Relaxed point defects in Al2InP3 (Cmc21)

Each is one defect in a periodic cell, named by the atoms that it adds and removes. Nearby atoms may have rearranged, and its site needn't be the most stable one. Unless it was free, the lattice is the bulk crystal's, which may come from another functional.

V in place of one Al atom (Al15In8P24V, charge +2), relaxed in r2SCAN:
48
Lattice="0 6.8627 -6.5064 0 6.8627 6.5064 11.8792 0 0" pbc="T T T"
P 2.098 9.215 -4.227
P 3.846 5.765 -4.119
P 8.04 5.788 -4.126
P 9.765 9.227 -4.127
P 0.002 5.594 -3.943
P 5.942 9.026 -3.943
Al 2.007 4.546 -3.282
In 5.96 4.609 -3.256
Al 9.859 4.558 -3.263
Al 3.966 7.954 -3.274
In 11.821 8.032 -3.256
Al 7.948 7.975 -3.243
P 3.79 1.104 -0.85
P 8.043 1.066 -0.879
P 9.774 4.517 -0.887
P 3.823 7.93 -0.901
P 8.038 7.956 -0.866
P 2.104 11.358 -0.907
P 9.783 11.382 -0.872
P 2.098 4.457 -0.847
P 0.054 1.315 -0.666
P 5.948 4.716 -0.71
P 0.012 8.135 -0.708
P 5.93 11.58 -0.693
V 2.011 2.305 -0.023
In 5.986 2.293 0.031
Al 9.825 2.343 0.014
Al 3.966 5.748 0.016
In 11.821 5.693 0.029
Al 7.95 5.756 0.007
In 5.927 9.11 0.007
Al 2.016 9.161 -0.017
Al 9.868 9.173 0.004
In 0.011 12.484 0.012
Al 3.915 12.557 0.02
Al 7.946 12.599 0.012
P 3.859 5.788 2.383
P 8.041 5.786 2.379
P 2.1 9.219 2.359
P 9.775 9.222 2.386
P 11.871 5.587 2.572
P 5.941 9.021 2.566
Al 2.016 4.602 3.227
Al 3.925 8.001 3.216
Al 7.949 7.98 3.249
In 0.005 8.056 3.201
In 5.956 4.617 3.264
Al 9.854 4.558 3.258

V in place of one Al atom (Al15In8P24V, atomic moments summing to 1.8 μB), relaxed in r2SCAN:
48
Lattice="0 6.8627 -6.5064 0 6.8627 6.5064 11.8792 0 0" pbc="T T T"
P 3.85 5.788 -4.134
P 8.038 5.784 -4.126
P 2.102 9.22 -4.126
P 9.773 9.215 -4.126
P 11.875 5.587 -3.95
P 5.942 9.018 -3.946
Al 2.015 4.566 -3.27
Al 9.866 4.553 -3.256
In -0.001 8.045 -3.255
Al 3.93 7.986 -3.254
Al 7.95 7.984 -3.252
In 5.939 4.612 -3.25
P 3.846 1.063 -0.89
P 8.025 1.074 -0.875
P 2.11 4.535 -0.891
P 9.777 4.512 -0.876
P 8.041 7.941 -0.872
P 3.84 7.952 -0.873
P 2.1 11.369 -0.874
P 9.779 11.374 -0.877
P 11.854 1.277 -0.696
P 5.945 4.711 -0.697
P 0 8.139 -0.697
P 5.944 11.567 -0.699
V 2.005 2.312 -0.032
In 5.931 2.255 0.007
Al 9.841 2.315 0
Al 7.953 5.742 0.002
In 11.876 5.682 0.004
Al 3.939 5.753 -0.005
In 5.942 9.113 0.003
Al 2.008 9.17 -0.001
Al 9.869 9.173 -0.003
In 11.878 12.537 0.002
Al 3.935 12.591 -0.004
Al 7.95 12.601 0.001
P 3.841 5.784 2.373
P 8.04 5.785 2.382
P 2.1 9.219 2.378
P 9.776 9.218 2.377
P 0 5.588 2.559
P 5.944 9.021 2.555
Al 9.868 4.553 3.249
Al 3.935 7.983 3.237
In 11.876 8.044 3.249
Al 2.012 4.558 3.253
In 5.938 4.612 3.252
Al 7.951 7.985 3.251

V in place of one Al atom (Al15In8P24V, charge -2, atomic moments summing to 2.7 μB), relaxed in r2SCAN:
48
Lattice="0 6.8627 -6.5064 0 6.8627 6.5064 11.8792 0 0" pbc="T T T"
P 3.837 5.808 -4.156
P 8.039 5.793 -4.128
P 2.069 9.22 -4.108
P 9.776 9.212 -4.122
P 5.922 9.017 -3.957
P 11.867 5.593 -3.946
Al 2.014 4.581 -3.255
In 5.918 4.626 -3.259
Al 3.877 8.006 -3.254
Al 7.94 7.998 -3.263
Al 9.867 4.559 -3.241
In 0.018 8.055 -3.214
P 8.034 1.075 -0.869
P 2.101 4.525 -0.911
P 9.783 4.502 -0.858
P 8.054 7.919 -0.882
P 3.837 7.954 -0.869
P 2.09 11.391 -0.86
P 9.756 11.362 -0.878
P 0.003 1.305 -0.653
P 5.938 4.719 -0.696
P 11.857 8.158 -0.66
P 5.948 11.533 -0.693
In 5.919 2.246 -0.018
V 2.125 2.266 -0.032
Al 9.875 2.288 -0.004
In 0.041 5.672 -0.001
Al 3.896 5.74 -0.036
Al 7.954 5.729 0.001
In 5.957 9.09 -0.013
Al 1.999 9.19 -0.004
Al 9.856 9.182 0.008
Al 3.941 12.604 -0.021
Al 7.942 12.597 -0.006
In 11.86 12.594 -0.001
P 3.813 5.777 2.347
P 8.03 5.791 2.383
P 2.113 9.229 2.373
P 9.773 9.226 2.39
P 5.955 9.029 2.534
P 11.863 5.595 2.567
Al 9.859 4.548 3.25
Al 3.954 7.974 3.218
Al 1.986 4.531 3.263
In 5.911 4.618 3.254
Al 7.945 7.995 3.26
In 0.007 8.051 3.311
P 3.949 7.857 5.545

V in place of one Al atom (Al15In8P24V, charge -4, atomic moments summing to 2.7 μB), relaxed in r2SCAN:
48
Lattice="0 6.8627 -6.5064 0 6.8627 6.5064 11.8792 0 0" pbc="T T T"
P 3.809 5.853 -4.153
P 8.041 5.79 -4.136
P 9.793 9.209 -4.14
P 2.143 9.263 -4.081
P 5.96 9.016 -3.962
P 11.874 5.599 -3.938
Al 7.962 7.994 -3.278
Al 2.011 4.579 -3.248
In 5.891 4.629 -3.25
Al 9.862 4.566 -3.247
Al 3.915 8.036 -3.237
In 0.066 8.084 -3.218
P 3.888 1.049 -0.937
P 8.058 1.051 -0.884
P 2.133 4.472 -0.902
P 9.774 4.492 -0.866
P 3.838 7.943 -0.861
P 8.048 7.911 -0.892
P 9.733 11.338 -0.899
P 2.09 11.406 -0.84
P 11.866 1.303 -0.728
P 5.94 4.705 -0.669
P 5.928 11.546 -0.667
P 11.863 8.154 -0.636
V 2.045 2.246 0.029
In 5.915 2.21 -0.03
Al 9.888 2.274 -0.024
In 0.068 5.639 -0.021
Al 3.891 5.726 -0.018
Al 7.95 5.725 0.005
In 5.953 9.087 0.007
Al 2.006 9.203 -0.001
Al 9.85 9.175 -0.007
Al 7.942 12.588 -0.007
In 11.841 12.61 -0.005
Al 3.923 12.655 -0.01
P 3.794 5.813 2.349
P 8.04 5.784 2.376
P 2.126 9.248 2.366
P 9.744 9.257 2.362
P 0.003 5.544 2.548
P 5.965 9.012 2.557
Al 9.857 4.529 3.234
Al 3.943 7.988 3.241
In 11.861 8.025 3.236
Al 2.008 4.539 3.294
In 5.887 4.617 3.26
Al 7.962 7.985 3.256

V in place of one Al atom (Al15In8P24V, charge -3, atomic moments summing to 3.1 μB), relaxed in r2SCAN:
48
Lattice="0 6.8627 -6.5064 0 6.8627 6.5064 11.8792 0 0" pbc="T T T"
P 3.828 5.826 -4.143
P 8.042 5.793 -4.139
P 9.789 9.208 -4.139
P 2.128 9.251 -4.081
P 5.943 9.021 -3.96
P 11.876 5.603 -3.943
In 5.913 4.63 -3.252
Al 7.952 7.998 -3.274
Al 2.012 4.574 -3.242
Al 9.872 4.567 -3.249
Al 3.906 8.022 -3.231
In 0.057 8.083 -3.221
P 3.889 1.048 -0.932
P 8.053 1.06 -0.883
P 2.125 4.488 -0.896
P 9.781 4.495 -0.869
P 3.845 7.946 -0.853
P 8.049 7.914 -0.89
P 9.739 11.342 -0.898
P 2.088 11.41 -0.839
P 11.859 1.294 -0.718
P 5.939 4.707 -0.686
P 11.867 8.157 -0.652
P 5.93 11.551 -0.681
V 2.043 2.25 0.022
In 5.908 2.218 -0.03
Al 9.884 2.276 -0.023
In 0.061 5.65 -0.022
Al 3.894 5.724 -0.018
Al 7.951 5.723 -0.008
In 5.955 9.097 0.001
Al 2.007 9.201 -0.002
Al 9.856 9.172 -0.009
Al 7.943 12.595 -0.019
In 11.839 12.601 -0.007
Al 3.925 12.651 -0.012
P 3.812 5.788 2.359
P 8.033 5.786 2.373
P 2.11 9.23 2.372
P 9.756 9.242 2.364
P 0.001 5.565 2.546
P 5.954 9.022 2.553
Al 9.864 4.54 3.234
Al 3.942 7.976 3.246
Al 2.005 4.537 3.294
In 5.905 4.616 3.26
Al 7.954 7.989 3.256
In 11.863 8.029 3.265

V in place of one Al atom (Al15In8P24V, charge -1, atomic moments summing to 2.3 μB), relaxed in r2SCAN:
48
Lattice="0 6.8627 -6.5064 0 6.8627 6.5064 11.8792 0 0" pbc="T T T"
P 3.84 5.791 -4.137
P 8.034 5.79 -4.124
P 2.08 9.235 -4.139
P 9.768 9.221 -4.123
P 11.867 5.598 -3.946
P 5.927 9.017 -3.946
In 5.928 4.619 -3.251
Al 3.889 8.004 -3.26
Al 7.944 7.994 -3.254
Al 2.005 4.571 -3.243
Al 9.867 4.559 -3.246
In 0.014 8.067 -3.244
P 8.027 1.081 -0.871
P 2.072 4.519 -0.878
P 9.774 4.514 -0.865
P 8.054 7.931 -0.875
P 3.828 7.954 -0.872
P 2.093 11.381 -0.862
P 9.771 11.385 -0.871
P 11.865 1.317 -0.661
P 5.93 4.721 -0.695
P 11.864 8.161 -0.687
P 5.956 11.53 -0.697
V 2.129 2.238 -0.078
In 5.932 2.26 0.004
Al 9.854 2.306 -0.002
In 0.012 5.69 -0.001
Al 3.892 5.739 -0.032
Al 7.948 5.736 0.001
In 5.947 9.087 -0.01
Al 1.995 9.184 0.007
Al 9.865 9.19 0.004
Al 3.955 12.566 -0.009
Al 7.943 12.607 -0.001
In 11.871 12.586 -0.002
P 3.825 5.77 2.35
P 8.03 5.789 2.385
P 2.1 9.218 2.388
P 9.775 9.224 2.384
P 5.951 9.028 2.539
P 11.871 5.598 2.564
Al 3.951 7.965 3.212
Al 1.997 4.541 3.26
In 5.92 4.616 3.253
Al 9.866 4.557 3.253
Al 7.948 7.993 3.258
In 11.87 8.046 3.303
P 3.982 7.835 5.551

V in place of one Al atom (Al15In8P24V, charge +1, atomic moments summing to 1 μB), relaxed in r2SCAN:
48
Lattice="0 6.8627 -6.5064 0 6.8627 6.5064 11.8792 0 0" pbc="T T T"
P 2.094 9.218 -4.181
P 3.847 5.773 -4.13
P 8.038 5.789 -4.124
P 9.769 9.221 -4.126
P 11.877 5.588 -3.955
P 5.938 9.022 -3.94
Al 2.009 4.556 -3.276
Al 9.861 4.56 -3.26
Al 3.938 7.964 -3.271
In 11.849 8.031 -3.257
In 5.95 4.611 -3.249
Al 7.947 7.983 -3.243
P 3.834 1.109 -0.873
P 8.036 1.07 -0.875
P 2.125 4.48 -0.878
P 9.775 4.52 -0.881
P 3.831 7.941 -0.891
P 8.037 7.955 -0.864
P 2.107 11.365 -0.896
P 9.782 11.373 -0.871
P 11.875 1.289 -0.665
P 5.95 4.714 -0.699
P 0.014 8.129 -0.703
P 5.932 11.583 -0.695
V 1.996 2.294 -0.036
In 5.967 2.275 0.024
Al 9.828 2.334 0.007
In 11.857 5.675 0.016
Al 3.955 5.751 0.008
Al 7.952 5.756 0.006
In 5.929 9.117 0.003
Al 2.017 9.167 -0.011
Al 9.874 9.167 0.004
In 0.008 12.507 -0.001
Al 3.92 12.587 0.005
Al 7.949 12.6 0.009
P 3.848 5.786 2.38
P 8.04 5.786 2.383
P 2.1 9.22 2.367
P 9.776 9.221 2.386
P 11.873 5.589 2.567
P 5.943 9.023 2.559
Al 2.011 4.573 3.232
Al 3.93 7.991 3.224
In 0.004 8.051 3.227
In 5.946 4.615 3.26
Al 9.859 4.554 3.256
Al 7.948 7.983 3.252
